Relaxed structures from a DFT study of interstitial O near the interface of orthorhombic HfO2(100) on amorphous SiO2

They can include metastable forms and reference structures, such as a clean host or a free molecule. Learned potentials proposed many of the starting structures, and made any amorphous part.

A periodic cell (Hf50O175Si37, charge +2), relaxed in r2SCAN:
262
Lattice="11.2608 0 0 0.0512 11.2991 0 0 0 25.829" pbc="T T T"
O 11.159 10.22 0.026
O 6.703 1.076 0.139
O 2.895 5.995 0.118
O 4.943 7.646 0.234
O 9.271 1.899 0.293
O 0.377 6.757 0.297
O 7.257 8.848 0.272
O 2.459 10.91 0.338
O 4.871 4.162 0.396
Hf 9.08 4.095 0.949
Hf 2.381 1.829 0.982
Hf 1.111 4.971 1.027
Hf 3.573 9.317 1.118
Hf 11.26 8.568 1.17
Hf 5.871 2.788 1.332
Hf 4.625 5.877 1.302
Hf 6.806 10.691 1.253
Hf 10.418 0.603 1.433
Hf 8.205 7.362 1.376
O 8.753 10.699 1.746
O 4.215 1.597 1.788
O 10.873 3.679 1.851
O 6.57 6.175 1.853
O 1.868 8.413 1.86
O 7.655 3.309 2.408
O 5.314 10.037 2.394
O 0.939 1.07 2.454
O 2.006 3.359 2.462
O 9.887 7.893 2.522
O 3.137 5.544 2.595
O 8.862 5.571 2.561
O 6.451 1.009 2.716
O 4.155 7.849 2.652
O 10.996 10.173 2.662
O 0.698 6.113 2.935
O 5.267 4.029 2.998
O 7.481 8.601 2.991
O 3.013 10.656 2.992
O 9.757 1.607 3.113
Hf 4.594 0.505 3.607
Hf 0.242 2.824 3.628
Hf 7.034 5.087 3.63
Hf 2.414 7.288 3.613
Hf 9.23 9.649 3.695
Hf 7.909 1.797 4.011
Hf 3.408 4.049 3.998
Hf 10.248 6.275 4.01
Hf 5.641 8.541 3.963
Hf 1.253 10.823 3.974
O 3.479 1.953 4.457
O 10.287 4.213 4.518
O 5.79 6.48 4.465
O 1.24 8.734 4.485
O 8.047 11.036 4.517
O 0.496 1.269 5.024
O 7.253 3.545 5.038
O 9.517 8.065 5.032
O 5.034 10.302 5.015
O 2.731 5.789 5.082
O 1.658 3.523 5.216
O 8.419 5.798 5.193
O 3.91 8.037 5.242
O 10.663 10.328 5.24
O 6.132 1.282 5.299
O 4.637 4.231 5.712
O 0.163 6.5 5.717
O 6.902 8.776 5.691
O 2.45 11.03 5.707
O 9.11 2.006 5.753
Hf 0.054 8.589 6.249
Hf 2.285 1.783 6.268
Hf 9.05 4.061 6.278
Hf 4.544 6.306 6.259
Hf 6.808 10.845 6.268
Hf 10.309 0.617 6.597
Hf 5.815 2.856 6.649
Hf 1.339 5.098 6.639
Hf 8.071 7.384 6.58
Hf 3.627 9.627 6.604
O 6.383 6.189 7.1
O 1.893 8.506 7.123
O 4.095 1.717 7.189
O 10.877 3.941 7.16
O 8.625 10.771 7.151
O 0.821 1.117 7.593
O 9.847 7.918 7.62
O 7.59 3.411 7.698
O 3.125 5.627 7.662
O 5.384 10.188 7.657
O 8.735 5.647 7.813
O 4.25 7.927 7.841
O 10.985 10.157 7.799
O 6.479 1.138 7.946
O 1.966 3.363 7.915
O 0.748 6.224 8.336
O 7.481 8.507 8.34
O 9.72 1.719 8.419
O 5.219 3.928 8.416
O 3.051 10.758 8.365
Hf 2.482 7.378 8.849
Hf 4.704 0.621 8.947
Hf 0.163 2.864 8.929
Hf 6.904 5.184 8.887
Hf 9.168 9.696 8.852
Hf 1.201 10.792 9.128
Hf 10.155 6.387 9.159
Hf 7.879 1.903 9.322
Hf 3.398 4.006 9.327
Hf 5.66 8.658 9.276
O 5.655 6.565 9.673
O 1.204 8.722 9.652
O 10.266 4.323 9.818
O 8.189 11.19 9.927
O 3.488 1.934 9.97
O 0.58 1.214 10.118
O 2.702 5.796 10.231
O 9.547 8.13 10.212
O 10.641 10.334 10.327
O 5.073 10.408 10.28
O 7.25 3.686 10.385
O 8.36 5.941 10.365
O 3.838 8.149 10.513
O 6.131 1.432 10.601
O 1.572 3.514 10.607
O 4.611 4.271 11.044
O 11.256 6.545 11.004
O 6.944 8.907 10.962
O 9.089 2.186 11.133
O 2.231 10.821 11.08
Hf 4.43 6.359 11.42
Hf 0.094 8.643 11.405
Hf 2.141 1.556 11.498
Hf 8.988 4.247 11.466
Hf 9.964 0.42 11.652
Hf 6.708 10.922 11.651
Hf 1.207 5.237 11.825
Hf 8.196 7.518 11.804
Hf 5.873 3.026 12.088
O 6.35 6.321 12.139
Hf 3.391 9.508 12.197
O 1.83 8.237 12.26
O 10.787 3.971 12.511
O 0.26 1.47 12.645
O 8.448 11.034 12.557
O 2.982 5.789 12.803
O 3.458 0.974 12.919
O 8.752 5.782 12.945
O 9.846 8.155 12.861
O 10.971 10.27 12.893
O 6.075 1.248 13.117
O 4.593 7.71 13.132
O 5.167 10.335 13.073
O 1.874 3.272 13.244
O 7.443 3.775 13.195
Si 0.259 2.872 13.427
Si 6.07 7.192 13.548
O 7.259 8.247 13.521
O 4.515 3.394 13.571
Si 4.771 0.496 13.761
O 0.778 5.855 13.751
Si 10.299 9.257 13.988
Si 7.798 5.125 14.105
O 2.669 9.826 14.07
Si 2.263 6.111 14.296
Si 3.139 3.492 14.366
O 6.475 5.987 14.6
O 0.302 8.689 14.806
O 11 2.738 14.911
Si 1.877 8.907 15.131
O 9.183 9.639 15.095
O 2.861 4.871 15.157
O 2.544 7.428 15.162
O 4.698 0.644 15.388
O 8.71 4.951 15.425
O 2.796 2.333 15.455
O 0.38 0.362 15.995
Si 11.04 1.827 16.24
Si 4.035 1.8 16.348
O 9.428 7.377 16.398
O 5.01 3.114 16.478
Si 9.388 5.787 16.641
Si 9.188 8.978 16.593
O 1.833 9.565 16.629
O 9.51 1.635 16.713
O 10.853 5.13 16.937
Si 0.598 10.485 17.13
O 7.44 3.026 17.3
O 0.535 2.69 17.385
O 7.779 9.221 17.396
O 10.455 9.671 17.361
Si 5.964 3.563 17.698
O 3.594 1.414 17.867
Si 8.504 2.007 17.885
Si 0.09 4.077 18.047
O 8.62 5.49 18.017
O 6.06 5.136 18.055
O 0.943 11.292 18.491
O 7.874 0.734 18.618
Si 7.312 5.776 18.899
Si 7.095 8.91 18.861
O 5.494 2.754 19.007
O 1.196 4.654 19.023
O 7.247 7.344 19.124
O 9.293 2.689 19.225
O 10.161 3.762 19.234
O 5.513 9.173 19.21
Si 4.173 1.881 19.334
O 1.572 7.128 19.689
O 7.934 9.775 19.947
O 10 0.057 19.99
Si 0.346 11.018 19.969
Si 8.463 11.291 19.974
O 4.626 0.582 20.15
O 0.552 9.456 20.213
O 7.473 5.067 20.328
Si 1.464 5.631 20.271
O 3.246 2.736 20.383
O 3.159 9.022 20.569
Si 1.664 8.41 20.671
Si 4.78 8.944 20.661
O 2.866 5.249 20.944
O 1.011 0.597 21.106
O 7.891 0.808 21.239
O 5.192 4.211 21.254
O 5.23 7.535 21.33
Si 3.639 3.937 21.443
O 0.347 5.598 21.462
Si 4.711 0.285 21.746
Si 6.684 4.61 21.656
O 5.254 10.053 21.757
O 7.439 3.302 22.214
O 1.17 7.975 22.158
O 3.275 0.453 22.419
Si 7.272 1.712 22.392
Si 1.7 0.713 22.549
O 5.713 1.293 22.517
Si 0.525 6.594 22.746
O 6.563 5.8 22.754
Si 5.52 7.038 22.845
O 3.377 3.723 23.035
O 1.412 2.169 23.196
O 4.138 6.674 23.598
O 10.413 6.668 23.599
O 1.207 10.909 23.623
O 6.211 8.212 23.742
O 8.091 1.381 23.756
O 1.661 6.124 23.786
Si 2.537 2.894 24.14
Si 2.852 6.902 24.576
O 3.375 1.8 24.985
O 2.653 8.42 25.128
Si 7.905 1.913 25.243
Si 10.184 6.394 25.199
Si 5.88 8.672 25.233
Si 1.133 11.068 25.213
O 1.887 3.579 25.524
O 10.672 4.762 25.522
O 7.413 3.414 25.601
O 5.197 10.095 25.615
O 0.592 1.235 25.758
O 8.631 5.861 25.773
O 9.676 7.942 25.787

A periodic cell (Hf50O175Si37), relaxed in r2SCAN:
262
Lattice="11.2608 0 0 0.0512 11.2991 0 0 0 25.829" pbc="T T T"
O 11.137 10.224 0.032
O 6.693 1.077 0.132
O 2.889 6.003 0.131
O 4.952 7.638 0.223
O 9.261 1.884 0.271
O 0.367 6.761 0.285
O 7.253 8.848 0.279
O 4.868 4.141 0.4
O 2.431 10.893 0.36
Hf 9.079 4.1 0.932
Hf 2.392 1.828 0.957
Hf 1.106 4.964 0.969
Hf 3.543 9.271 1.045
Hf 11.245 8.564 1.166
Hf 6.795 10.691 1.249
Hf 5.873 2.784 1.336
Hf 4.615 5.863 1.283
Hf 10.411 0.607 1.435
Hf 8.203 7.361 1.377
O 4.218 1.594 1.786
O 10.867 3.673 1.835
O 8.744 10.701 1.75
O 6.561 6.171 1.852
O 1.852 8.408 1.86
O 7.661 3.311 2.4
O 2.01 3.373 2.449
O 5.308 10.04 2.384
O 0.934 1.078 2.453
O 9.886 7.892 2.529
O 3.175 5.551 2.624
O 8.863 5.572 2.557
O 4.147 7.862 2.632
O 6.455 1.006 2.717
O 10.989 10.177 2.663
O 0.706 6.107 2.931
O 5.277 4.005 3.014
O 7.479 8.601 2.991
O 3.006 10.672 3.018
O 9.754 1.614 3.112
Hf 4.581 0.503 3.594
Hf 0.252 2.832 3.609
Hf 7.029 5.091 3.624
Hf 2.411 7.294 3.596
Hf 9.228 9.651 3.696
Hf 5.63 8.549 3.945
Hf 7.907 1.802 4.008
Hf 3.41 4.052 4.002
Hf 10.256 6.273 4.004
Hf 1.25 10.829 3.97
O 3.477 1.956 4.457
O 10.289 4.213 4.511
O 5.787 6.484 4.461
O 1.235 8.736 4.485
O 8.052 11.043 4.516
O 0.494 1.279 5.018
O 7.256 3.552 5.037
O 9.521 8.067 5.032
O 5.036 10.308 5.005
O 2.727 5.799 5.093
O 1.659 3.531 5.214
O 8.42 5.801 5.189
O 3.913 8.045 5.232
O 10.66 10.332 5.243
O 6.14 1.289 5.303
O 4.638 4.24 5.717
O 0.158 6.499 5.72
O 6.904 8.78 5.678
O 2.441 11.036 5.716
O 9.109 2.013 5.753
Hf 0.062 8.594 6.247
Hf 2.283 1.789 6.264
Hf 9.055 4.067 6.274
Hf 4.541 6.317 6.257
Hf 6.811 10.847 6.262
Hf 10.312 0.625 6.594
Hf 5.82 2.864 6.647
Hf 1.346 5.107 6.645
Hf 8.073 7.393 6.574
Hf 3.627 9.632 6.595
O 6.383 6.196 7.097
O 1.899 8.506 7.119
O 4.096 1.725 7.176
O 10.883 3.945 7.155
O 8.626 10.778 7.15
O 0.82 1.127 7.587
O 9.851 7.926 7.618
O 5.381 10.196 7.631
O 7.595 3.42 7.696
O 3.132 5.634 7.672
O 8.737 5.657 7.809
O 4.252 7.936 7.838
O 10.988 10.166 7.797
O 6.484 1.148 7.946
O 1.971 3.371 7.918
O 0.752 6.23 8.342
O 7.485 8.515 8.327
O 9.724 1.728 8.418
O 5.222 3.927 8.42
O 3.054 10.764 8.367
Hf 4.707 0.635 8.935
Hf 0.168 2.869 8.929
Hf 6.907 5.194 8.888
Hf 2.486 7.395 8.859
Hf 9.174 9.702 8.853
Hf 1.205 10.784 9.132
Hf 10.154 6.4 9.159
Hf 7.883 1.914 9.325
Hf 3.4 4.018 9.337
Hf 5.667 8.664 9.274
O 1.196 8.726 9.644
O 5.655 6.563 9.674
O 10.26 4.329 9.803
O 8.204 11.206 9.924
O 3.492 1.941 9.968
O 0.602 1.216 10.103
O 2.704 5.811 10.24
O 9.546 8.139 10.211
O 5.125 10.427 10.224
O 10.645 10.342 10.326
O 7.254 3.7 10.386
O 8.359 5.955 10.365
O 3.853 8.162 10.522
O 6.138 1.449 10.606
O 1.579 3.528 10.616
O 4.612 4.277 11.05
O 11.235 6.54 11.007
O 6.95 8.911 10.95
O 9.098 2.201 11.128
O 2.237 10.81 11.11
Hf 4.43 6.373 11.43
Hf 0.105 8.639 11.415
Hf 2.148 1.554 11.499
Hf 8.996 4.262 11.46
Hf 9.953 0.421 11.646
Hf 6.695 10.922 11.639
Hf 1.211 5.262 11.841
Hf 8.194 7.537 11.82
Hf 5.88 3.034 12.099
O 6.35 6.328 12.142
O 1.79 8.197 12.288
Hf 3.314 9.459 12.283
O 10.801 3.985 12.492
O 8.434 11.045 12.545
O 0.272 1.488 12.616
O 2.985 5.801 12.819
O 3.454 1.021 12.938
O 8.759 5.788 12.946
O 9.846 8.183 12.868
O 10.968 10.303 12.892
O 5.143 10.34 13.032
O 6.063 1.251 13.123
O 7.462 3.775 13.196
O 4.592 7.702 13.164
O 1.884 3.281 13.272
Si 0.266 2.883 13.412
O 7.264 8.24 13.532
O 4.541 3.436 13.585
Si 6.08 7.19 13.561
Si 4.757 0.485 13.751
O 0.778 5.842 13.769
Si 10.29 9.3 13.988
Si 7.816 5.124 14.113
O 2.699 9.857 14.156
Si 2.256 6.13 14.312
Si 3.163 3.52 14.379
O 6.485 5.971 14.603
O 0.29 8.75 14.822
O 10.95 2.724 14.868
O 9.159 9.701 15.079
O 2.881 4.898 15.17
O 2.506 7.448 15.191
Si 1.862 8.943 15.178
O 4.693 0.588 15.382
O 8.737 4.947 15.428
O 2.876 2.37 15.486
O 0.396 0.375 15.968
Si 11.02 1.832 16.214
O 9.457 7.422 16.258
Si 4.093 1.764 16.357
O 5.184 2.971 16.515
Si 9.414 5.849 16.608
Si 9.154 8.992 16.557
O 9.5 1.578 16.676
O 1.778 9.573 16.695
O 10.886 5.249 16.97
Si 0.536 10.518 17.133
O 0.54 2.749 17.293
O 7.749 9.135 17.402
O 10.391 9.704 17.356
O 7.58 2.974 17.568
Si 6.062 3.439 17.787
O 3.599 1.389 17.867
Si 8.659 1.887 18.005
Si 0.027 4.084 18.025
O 8.58 5.716 17.958
O 6.067 5.028 18.075
O 0.719 0.09 18.485
O 8.006 0.55 18.616
O 9.873 3.781 18.843
Si 7.289 5.755 18.883
Si 7.039 8.857 18.864
O 5.514 2.645 19.075
O 1.125 4.547 19.086
O 9.681 2.382 19.224
O 7.043 7.296 19.162
O 5.47 9.202 19.217
Si 4.155 1.823 19.352
O 1.563 7.044 19.688
O 7.902 9.652 19.985
Si 0.322 10.986 19.986
Si 8.454 11.161 20.036
O 0.645 9.425 20.051
O 4.54 0.5 20.166
O 7.51 5.042 20.31
Si 1.414 5.557 20.294
O 10.025 11.162 20.253
O 3.255 2.7 20.403
Si 1.662 8.353 20.63
O 3.164 8.944 20.592
Si 4.779 8.914 20.679
O 2.813 5.192 20.984
O 1.036 0.547 21.102
O 7.786 0.741 21.219
O 5.181 4.253 21.208
O 5.242 7.51 21.345
Si 3.646 3.909 21.451
O 0.309 5.578 21.495
Si 6.685 4.599 21.622
Si 4.673 0.239 21.764
O 5.248 10.018 21.784
O 1.083 7.993 22.107
O 7.402 3.263 22.171
Si 7.222 1.68 22.373
O 3.251 0.379 22.46
O 5.658 1.284 22.512
Si 1.686 0.695 22.559
O 6.576 5.768 22.744
Si 0.499 6.609 22.75
Si 5.528 7.005 22.858
O 3.435 3.677 23.047
O 1.426 2.174 23.162
O 4.152 6.648 23.62
O 10.394 6.684 23.611
O 1.155 10.915 23.634
O 8.053 1.367 23.736
O 6.238 8.177 23.747
O 1.663 6.179 23.775
Si 2.558 2.86 24.141
Si 2.859 6.922 24.598
O 3.34 1.735 24.976
O 2.686 8.454 25.095
Si 7.893 1.907 25.228
Si 10.17 6.404 25.213
Si 5.889 8.665 25.226
Si 1.117 11.069 25.225
O 1.901 3.573 25.505
O 10.658 4.764 25.504
O 7.415 3.411 25.584
O 5.206 10.091 25.589
O 0.579 1.237 25.763
O 8.613 5.866 25.773
O 9.657 7.951 25.794

A periodic cell (Hf50O175Si37, charge -1, net moment 1 μB), relaxed in r2SCAN:
262
Lattice="11.2608 0 0 0.0512 11.2991 0 0 0 25.829" pbc="T T T"
O 11.142 10.274 0.024
O 6.688 1.134 0.117
O 2.861 6.053 0.157
O 4.917 7.696 0.218
O 9.243 1.94 0.279
O 0.323 6.79 0.32
O 7.222 8.884 0.285
O 4.84 4.175 0.429
O 2.43 10.953 0.381
Hf 2.407 1.872 0.935
Hf 9.066 4.136 0.92
Hf 1.077 4.975 0.914
Hf 3.533 9.33 1.074
Hf 11.249 8.616 1.161
Hf 6.797 10.751 1.224
Hf 5.885 2.822 1.331
Hf 4.611 5.917 1.268
Hf 10.409 0.656 1.408
Hf 8.198 7.411 1.387
O 8.744 10.732 1.738
O 4.226 1.619 1.781
O 10.862 3.704 1.818
O 6.551 6.209 1.856
O 1.842 8.45 1.891
O 0.941 1.12 2.439
O 2.021 3.429 2.422
O 7.677 3.352 2.409
O 5.338 10.085 2.394
O 9.902 7.929 2.534
O 8.861 5.616 2.559
O 4.147 7.92 2.639
O 6.471 1.051 2.707
O 3.242 5.599 2.665
O 10.991 10.223 2.656
O 0.729 6.121 2.942
O 5.302 3.996 3.045
O 7.494 8.618 3.013
O 3.021 10.699 3.013
O 9.763 1.645 3.108
Hf 4.602 0.54 3.586
Hf 0.267 2.868 3.59
Hf 7.034 5.121 3.623
Hf 2.415 7.321 3.599
Hf 9.238 9.684 3.691
Hf 5.638 8.582 3.946
Hf 7.92 1.839 4
Hf 3.427 4.08 4.001
Hf 10.27 6.302 3.992
Hf 1.258 10.864 3.957
O 3.477 1.978 4.449
O 10.294 4.238 4.503
O 5.795 6.515 4.467
O 1.243 8.77 4.491
O 8.059 11.075 4.512
O 0.504 1.311 5.005
O 7.27 3.583 5.045
O 9.531 8.099 5.033
O 5.042 10.34 5.007
O 2.734 5.828 5.108
O 1.668 3.559 5.204
O 8.433 5.83 5.189
O 3.922 8.073 5.233
O 10.669 10.363 5.236
O 6.146 1.319 5.292
O 4.646 4.264 5.722
O 0.165 6.525 5.72
O 6.911 8.809 5.686
O 2.445 11.06 5.711
O 9.118 2.038 5.753
Hf 0.071 8.62 6.241
Hf 2.293 1.815 6.253
Hf 9.068 4.095 6.268
Hf 4.553 6.345 6.255
Hf 6.822 10.876 6.256
Hf 10.321 0.649 6.586
Hf 5.835 2.889 6.641
Hf 1.358 5.132 6.639
Hf 8.085 7.418 6.57
Hf 3.636 9.66 6.589
O 6.397 6.213 7.095
O 1.911 8.53 7.117
O 8.637 10.797 7.147
O 4.11 1.743 7.169
O 10.894 3.966 7.151
O 0.83 1.147 7.571
O 9.864 7.944 7.617
O 5.394 10.219 7.631
O 7.611 3.44 7.696
O 3.148 5.653 7.675
O 8.748 5.678 7.81
O 4.266 7.957 7.829
O 10.997 10.187 7.79
O 6.503 1.168 7.934
O 1.985 3.389 7.904
O 0.764 6.245 8.338
O 7.499 8.534 8.326
O 9.739 1.743 8.417
O 5.238 3.945 8.415
O 3.068 10.786 8.363
Hf 9.188 9.715 8.849
Hf 4.726 0.655 8.928
Hf 0.183 2.887 8.921
Hf 6.923 5.21 8.885
Hf 2.501 7.415 8.853
Hf 1.218 10.797 9.122
Hf 10.169 6.411 9.16
Hf 7.901 1.93 9.322
Hf 3.412 4.039 9.325
Hf 5.679 8.683 9.269
O 1.202 8.739 9.631
O 5.67 6.582 9.663
O 10.268 4.335 9.806
O 8.22 11.219 9.925
O 3.511 1.96 9.961
O 0.628 1.232 10.08
O 2.713 5.828 10.232
O 9.559 8.15 10.205
O 5.133 10.444 10.223
O 10.66 10.356 10.326
O 7.27 3.711 10.38
O 8.375 5.961 10.373
O 3.864 8.181 10.504
O 6.15 1.461 10.584
O 1.591 3.542 10.597
O 6.962 8.921 10.947
O 4.626 4.299 11.031
O 11.255 6.547 10.999
O 9.103 2.203 11.137
O 2.24 10.817 11.097
Hf 4.439 6.395 11.414
Hf 0.126 8.648 11.409
Hf 2.165 1.56 11.485
Hf 9.005 4.268 11.475
Hf 6.704 10.932 11.634
Hf 9.954 0.416 11.656
Hf 1.227 5.264 11.834
Hf 8.206 7.539 11.821
Hf 5.888 3.047 12.076
O 6.356 6.338 12.128
O 1.817 8.211 12.268
Hf 3.333 9.485 12.289
O 10.812 3.982 12.494
O 0.289 1.481 12.586
O 8.437 11.039 12.552
O 3.008 5.8 12.805
O 9.879 8.15 12.848
O 3.469 0.993 12.918
O 10.967 10.285 12.902
O 8.755 5.785 12.97
O 5.174 10.348 13.045
O 6.079 1.262 13.093
O 4.602 7.725 13.138
O 1.897 3.277 13.234
O 7.453 3.783 13.187
Si 0.282 2.868 13.399
Si 6.083 7.2 13.548
O 7.276 8.239 13.523
O 4.541 3.42 13.553
Si 4.784 0.503 13.75
O 0.803 5.843 13.758
Si 10.326 9.243 13.992
Si 7.795 5.122 14.13
O 2.72 9.85 14.161
Si 2.285 6.119 14.301
Si 3.167 3.505 14.357
O 6.455 5.977 14.588
O 0.338 8.686 14.794
O 10.991 2.665 14.851
O 2.899 4.88 15.15
O 9.184 9.558 15.083
O 2.565 7.431 15.174
Si 1.897 8.916 15.179
O 4.739 0.65 15.374
O 2.861 2.342 15.435
O 8.656 4.92 15.473
O 0.39 0.27 15.931
Si 11.042 1.741 16.186
Si 4.084 1.807 16.348
O 9.494 7.286 16.392
O 5.082 3.088 16.533
O 9.507 1.523 16.615
Si 9.177 8.88 16.578
Si 9.377 5.708 16.716
O 1.802 9.516 16.699
O 10.777 4.956 17.026
Si 0.541 10.449 17.134
O 0.601 2.615 17.272
O 7.736 9.05 17.32
O 10.418 9.608 17.346
O 7.508 2.953 17.39
O 3.587 1.395 17.837
Si 6.048 3.469 17.785
Si 8.71 2.035 17.934
Si 11.075 3.764 18.107
O 8.615 5.505 18.108
O 6.09 5.039 18.188
O 0.734 0.03 18.471
O 8.139 0.751 18.699
O 9.763 3.014 18.714
Si 7.144 8.872 18.858
Si 7.323 5.734 19.026
O 5.527 2.617 19.052
O 7.239 7.309 19.224
O 5.544 9.13 19.185
Si 4.165 1.798 19.324
O 0.72 4.328 19.297
O 1.365 6.899 19.651
O 8.053 9.784 19.785
O 0.615 9.349 19.997
Si 0.349 10.93 19.985
O 4.489 0.435 20.087
Si 8.451 0.051 20.175
Si 1.211 5.437 20.334
O 10.108 11.245 20.319
O 3.281 2.676 20.384
O 3.147 8.77 20.397
O 7.499 5.041 20.469
Si 1.622 8.242 20.53
Si 4.76 8.858 20.594
O 8.332 1.78 20.934
O 2.663 5.106 20.924
O 1.193 0.42 21.066
O 5.123 4.373 21.182
O 5.222 7.482 21.322
Si 3.618 3.916 21.412
O 0.204 5.545 21.609
O 7.702 -0.001 21.661
Si 4.724 0.234 21.689
O 5.144 9.965 21.721
Si 6.61 4.615 21.763
O 1.123 7.949 22.057
O 5.731 1.329 22.289
Si 7.356 1.686 22.264
O 3.351 0.429 22.491
Si 1.773 0.662 22.535
O 7.201 3.342 22.497
Si 0.467 6.642 22.777
O 6.483 5.824 22.85
Si 5.464 7.07 22.864
O 3.416 3.712 23.02
O 1.449 2.143 23.121
O 4.067 6.762 23.619
O 10.366 6.795 23.636
O 1.23 10.908 23.637
O 8.096 1.406 23.732
O 6.174 8.262 23.735
O 1.6 6.223 23.843
Si 2.553 2.872 24.098
Si 2.804 6.99 24.629
O 3.35 1.783 24.971
Si 7.886 1.965 25.186
Si 10.139 6.464 25.221
O 2.611 8.512 25.153
Si 5.859 8.724 25.222
Si 1.132 11.107 25.215
O 1.879 3.604 25.454
O 10.63 4.807 25.475
O 7.401 3.462 25.608
O 5.182 10.148 25.608
O 0.583 1.278 25.743
O 8.597 5.92 25.784
O 9.637 8.014 25.814
